Relaxed point defects in Zn2SiO4 (Fd-3m)

Each is one defect in a periodic cell, named by the atoms that it adds and removes. Nearby atoms may have rearranged, and its site needn't be the most stable one. Unless it was free, the lattice is the bulk crystal's, which may come from another functional.

One interstitial Na atom (NaO48Si12Zn24, charge +1), loosely relaxed in r2SCAN:
85
Lattice="-8.1432 -4.0716 4.0716 -4.0716 4.0716 8.1432 -4.0716 8.1432 -4.0716" pbc="T T T"
O -6.16 6.07 -2.109
Zn -4.087 6.121 -2.056
Zn -2.054 4.08 -1.997
O -4.131 2.086 -0.08
O -6.059 4.004 -0.077
O -8.202 6.173 -0.058
Zn -2.031 2.025 0.017
Zn -8.14 4.092 0.006
Zn -6.057 6.042 -0.025
O -3.96 6.086 -0.016
O -10.229 4.198 0.054
O -5.987 8.083 0.278
Si -7.199 0.979 0.946
Si -11.203 5.12 1.01
O -8.155 0.018 1.911
O -6.28 1.944 1.863
Zn -4.131 2.156 1.9
O -12.15 4.138 1.938
O -4.016 4.25 1.875
Si -6.225 8.493 1.905
Zn -2.044 -0.012 1.993
O -10.252 6.071 1.984
O -4.153 -0.148 2.084
O -1.975 2.021 2.12
O -10.116 2.089 2.103
O -8.223 4.004 2.086
Zn -6.096 3.977 2.051
Zn -8.169 6.043 2.088
O -6.032 6.057 2.118
O -7.851 8.082 2.155
Si -5.15 -1.129 2.994
Si -9.161 3.058 3.054
Si -5.026 6.863 3.135
O -4.41 2.352 3.732
O -6.035 8 3.813
O -6.059 -0.149 3.992
Zn -8.127 -0.002 4.043
O -8.226 2.087 4.015
Zn -6.245 2.156 4.016
O -10.105 4.021 4.015
Zn -12.141 4.072 3.974
O -12.263 6.142 4.033
O -8.183 10.213 4.025
O -8.102 -2.079 4.137
O -10.206 0.062 4.127
Zn -4.071 4.094 4.072
O -6.269 4.252 4.13
Zn -10.199 6.122 4.057
Zn -8.236 8.143 4.143
O -10.276 8.209 4.136
Na -3.923 0.52 4.221
O -8.162 6.084 4.187
Si -11.166 1.062 5.033
Si -7.184 5.133 5.125
Si -11.204 9.192 5.083
O -10.242 2.034 6.021
O -6.196 6.103 6.05
Zn -6.154 -0.012 6.1
Zn -8.128 2.025 6.113
Zn -10.139 4.081 6.09
O -8.09 4.132 6.083
Zn -12.11 6.256 6.11
O -12.162 8.272 6.058
O -8.234 -0.086 6.168
O -6.025 2.02 6.172
O -12.505 3.93 6.187
O -4.121 3.976 6.194
O -14.145 6.018 6.211
O -10.114 6.16 6.173
O -8.204 8.093 6.183
Si -9.174 -1.061 7.134
Si -5.081 3.01 7.114
Si -9.163 7.129 7.127
O -10.094 -0.095 8.094
Zn -10.118 1.974 8.115
O -6.048 3.985 8.055
O -10.308 4.089 8.13
O -12.211 6.034 8.148
O -12.191 1.989 8.169
O -8.079 1.991 8.184
Zn -8.172 4.069 8.161
Zn -14.249 6.25 8.248
Zn -10.221 -0.077 10.139
Zn -12.244 1.973 10.242
O -10.169 2.021 10.19

One interstitial Na atom (NaO48Si12Zn24, charge -1), loosely relaxed in r2SCAN:
85
Lattice="-8.1432 -4.0716 4.0716 -4.0716 4.0716 8.1432 -4.0716 8.1432 -4.0716" pbc="T T T"
O -6.16 6.046 -2.11
Zn -4.119 6.057 -2.003
O -6.022 4.072 -0.224
Zn -6.228 6.172 -0.092
O -4.163 2.127 -0.001
O -8.208 6.081 -0.031
Zn -2.033 2.071 0.094
Zn -8.082 3.996 0.063
O -10.235 4.106 0.068
O -3.917 5.977 0.128
O -6.128 8.172 0.072
Si -7.166 0.827 0.999
Si -11.185 5.055 1.045
Si -7.077 9.132 1.05
Zn -5.299 4.478 1.629
O -8.156 -0.104 1.93
Zn -2.024 0.033 2.038
O -6.213 1.567 2.041
O -12.136 4.09 2.009
O -3.467 4.12 1.985
O -10.244 6.011 2.029
O -6.034 6.324 2.038
O -8.072 8.177 1.979
O -10.224 2.04 2.109
O -1.945 2.044 2.117
Zn -4.226 2.059 2.111
O -8.499 4.012 2.094
Zn -8.085 6.046 2.087
Zn -10.207 8.07 2.086
O -4.116 -0.136 2.162
Zn -6.782 3.368 2.735
Si -5.106 -1.109 3.076
Si -9.354 3.027 3.083
Si -5.074 7.156 3.073
O -8.248 2.165 3.94
Zn -8.029 -0.02 4.017
O -10.042 0.09 4.041
Zn -4.229 4.002 4.046
O -12.284 6.153 4.036
O -6.051 8.077 4.027
O -6.063 -0.277 4.093
O -3.845 1.966 4.144
O -10.228 3.997 4.073
Zn -12.252 4.056 4.113
Zn -10.192 6.077 4.086
Zn -8.143 8.134 4.055
O -8.181 10.215 4.069
O -8.081 -2.154 4.166
O -8.076 6.006 4.194
O -10.234 8.145 4.19
Na -5.935 1.82 4.286
O -6.223 4.065 4.531
Si -10.901 1.063 5.042
Si -11.201 9.123 5.113
Si -7.171 5.11 5.271
O -10.041 2.058 6.018
Zn -8.024 2.094 6.12
O -14.267 5.989 6.108
Zn -12.205 6.114 6.123
O -8.17 8.04 6.143
Zn -14.262 8.096 6.123
Zn -6.106 8.102 6.082
O -12.147 8.177 6.091
O -8.214 -0.072 6.186
O -4.125 3.945 6.218
O -12.24 4.027 6.207
Zn -10.181 4.081 6.155
O -8.16 4.182 6.209
O -10.12 6.143 6.177
O -6.195 6.076 6.178
O -6.057 1.996 6.386
Si -9.172 -1.03 7.145
Si -9.141 7.103 7.091
Si -5.094 3.025 7.203
O -12.309 2.037 8.049
Zn -10.177 1.925 8.115
O -6.05 4.014 8.128
O -10.09 -0.091 8.152
O -10.263 3.99 8.178
Zn -14.257 6.109 8.173
O -8.084 1.936 8.252
Zn -8.171 4.03 8.256
O -12.141 5.978 8.253
Zn -12.239 1.92 10.217
O -10.126 2.035 10.232

One interstitial Na atom (NaO48Si12Zn24, atomic moments summing to 0.8 μB), loosely relaxed in r2SCAN:
85
Lattice="-8.1432 -4.0716 4.0716 -4.0716 4.0716 8.1432 -4.0716 8.1432 -4.0716" pbc="T T T"
O -6.161 6.036 -2.112
Zn -4.128 6.03 -1.996
Zn -6.063 8.172 -2.046
O -6.044 4.015 -0.224
Zn -6.276 6.207 -0.133
O -4.133 2.096 -0.019
Zn -8.117 4.003 0.049
O -8.227 6.081 -0.026
Zn -2.017 2.036 0.058
O -10.247 4.102 0.07
O -6.133 8.176 0.074
O -3.98 5.93 0.174
Si -7.124 0.891 1.011
Si -11.19 5.055 1.05
Si -7.075 9.143 1.055
Zn -5.398 4.584 1.528
O -8.095 -0.033 1.97
O -6.137 1.742 1.982
O -12.135 4.086 2.017
O -3.663 4.071 2.034
O -10.255 6.024 2.026
O -8.071 8.191 1.979
O -10.254 2.012 2.134
Zn -4.1 1.971 2.109
O -1.943 2.061 2.114
O -8.561 4.015 2.095
Zn -8.126 6.072 2.076
O -6.055 6.327 2.095
Zn -10.187 8.093 2.08
O -4.113 -0.142 2.156
Zn -6.883 3.371 2.728
Si -5.113 -1.101 3.073
Si -9.397 3.012 3.098
Si -5.063 7.166 3.107
O -8.254 2.17 3.936
O -12.281 6.148 4.043
O -6.065 -0.247 4.071
Zn -8.051 -0.025 4.058
O -10.093 0.056 4.106
O -3.845 1.976 4.139
Zn -12.263 4.047 4.134
O -10.256 3.973 4.099
Zn -4.101 4.008 4.13
Zn -10.194 6.071 4.086
Zn -8.134 8.126 4.065
O -6.038 8.086 4.061
O -8.186 10.208 4.071
O -8.082 -2.149 4.165
O -8.074 5.999 4.17
O -10.228 8.145 4.181
Na -5.933 1.843 4.266
O -6.146 4.127 4.354
Si -10.98 1.002 5.101
Si -11.2 9.114 5.104
Si -7.13 5.101 5.203
O -10.093 1.995 6.05
Zn -8.044 2.054 6.117
O -8.097 4.139 6.132
O -14.264 5.997 6.109
Zn -12.191 6.101 6.135
O -6.162 6.053 6.133
Zn -14.246 8.093 6.136
Zn -6.086 8.095 6.112
O -12.147 8.172 6.082
O -8.2 -0.075 6.19
O -12.235 4.021 6.223
O -4.126 3.953 6.224
Zn -10.162 4.054 6.159
O -10.105 6.109 6.169
O -8.165 8.02 6.151
O -6.057 2.021 6.359
Si -9.129 7.068 7.085
Si -9.153 -1.034 7.152
Si -5.087 3.02 7.203
O -10.088 -0.084 8.137
Zn -10.158 1.958 8.148
O -12.28 2.057 8.075
O -6.043 4.009 8.133
O -8.079 1.937 8.242
O -10.227 4.035 8.2
Zn -8.136 4.023 8.212
Zn -14.262 6.104 8.182
O -12.139 5.999 8.263
Zn -12.211 1.958 10.22
O -10.123 2.03 10.235
